Relaxed structures: Fm-3m Rb2Se(110) on P-43m Cu3NbSe4(110)

1 cell of Rb2Se(110) on 1 of Cu3NbSe4(110), with [1-10] along [001]; the film is strained by −0.5% and −0.5% in the plane and +0.5% along its normal. The learned potential PET-MAD placed the film on the substrate, for up to three pairs of terminations. DFT then relaxed up to 6 Å on each side of the interface, with the rest of the substrate held and the rest of the film rigid, and the same atoms of each slab alone.

The interface (18 Cu, 6 Nb, 14 Rb and 31 Se atoms), relaxed in r2SCAN+rVV10:
69
Lattice="5.6223 0 0 0 7.9511 0 0 0 56" pbc="T T F"
Se 4.296 0.237 6.827
Cu 3.053 2.118 7.321
Cu 0.006 0.035 8.845
Se 1.396 5.998 8.798
Nb 2.812 7.944 8.797
Se 1.383 2.058 8.936
Se 4.225 3.978 10.812
Cu 2.759 5.951 10.794
Se 4.208 7.911 10.811
Cu 2.852 1.959 10.857
Se 1.397 1.975 12.809
Cu 0 3.976 12.809
Nb 2.811 3.976 12.809
Se 1.397 5.976 12.809
Se 4.226 0 14.784
Cu 2.811 1.988 14.796
Se 4.226 3.976 14.809
Cu 2.811 5.963 14.796
Cu 0 0 16.784
Nb 2.811 0 16.784
Se 1.397 2 16.784
Se 1.397 5.951 16.784
Se 4.226 0 18.785
Cu 2.811 1.988 18.772
Se 4.226 3.976 18.76
Cu 2.811 5.963 18.772
Se 1.397 1.975 20.76
Cu 0 3.976 20.76
Nb 2.811 3.976 20.76
Se 1.397 5.976 20.76
Se 4.226 0 22.735
Cu 2.811 1.988 22.748
Cu 2.811 5.963 22.748
Se 4.226 3.976 22.76
Cu 0 0 24.735
Nb 2.811 0 24.735
Se 1.397 2 24.735
Se 1.397 5.951 24.735
Se 4.227 0.017 26.735
Cu 2.84 2.023 26.667
Se 4.224 4.026 26.717
Cu 2.798 5.989 26.763
Se 1.339 2.002 28.551
Nb 2.798 3.924 28.71
Cu 0.005 4.016 28.706
Se 1.498 6.017 28.84
Cu 3.241 5.968 30.539
Se 4.182 3.779 30.691
Rb 0.905 1.4 31.829
Se 3.65 7.412 32.285
Rb 0.781 5.481 32.445
Rb 3.677 1.328 34.986
Se 0.865 3.246 34.964
Rb 3.661 5.2 34.991
Rb 0.862 1.246 37.791
Rb 0.862 5.221 37.791
Se 3.673 7.209 37.791
Rb 3.673 1.246 40.632
Se 0.862 3.234 40.632
Rb 3.673 5.221 40.632
Rb 0.862 1.246 43.473
Rb 0.862 5.221 43.473
Se 3.673 7.209 43.473
Rb 3.67 1.255 46.266
Rb 3.667 5.213 46.263
Se 0.853 3.236 46.419
Se 3.661 7.211 48.976
Rb 0.855 1.153 49.19
Rb 0.858 5.322 49.183

The strained slab of Fm-3m Rb2Se(110) alone (14 Rb and 7 Se atoms), relaxed in r2SCAN+rVV10:
21
Lattice="5.6223 0 0 0 7.9511 0 0 0 30.24" pbc="T T F"
Rb 0.857 1.149 6.564
Rb 0.861 5.326 6.57
Se 3.664 7.213 6.772
Se 0.864 3.238 9.341
Rb 3.678 1.259 9.486
Rb 3.676 5.212 9.487
Rb 0.867 1.248 12.278
Rb 0.867 5.224 12.278
Se 3.678 7.211 12.278
Rb 3.678 1.248 15.119
Se 0.867 3.236 15.119
Rb 3.678 5.224 15.119
Rb 0.867 1.248 17.96
Rb 0.867 5.224 17.96
Se 3.678 7.211 17.96
Rb 3.675 1.258 20.753
Rb 3.672 5.215 20.75
Se 0.858 3.238 20.906
Se 3.666 7.213 23.463
Rb 0.86 1.155 23.677
Rb 0.863 5.324 23.67
